Relaxed crystal structures

TiPdSn (Pnma), no spin, relaxed in r2SCAN:
{"group": "Pnma", "cell": {"a": 6.612, "b": 4.169, "c": 7.878}, "sites": [["Ti", "4c", 0.0353, 0.25, 0.7105], ["Pd", "4c", 0.135, 0.25, 0.0646], ["Sn", "4c", 0.228, 0.25, 0.3903]]}

TaRhSn (P63mc), relaxed in r2SCAN:
{"group": "P6_3mc", "cell": {"a": 4.412, "c": 6.534}, "sites": [["Ta", "2a", 0, 0, 0], ["Rh", "2b", "1/3", "2/3", 0.1374], ["Sn", "2b", "1/3", "2/3", 0.7422]]}
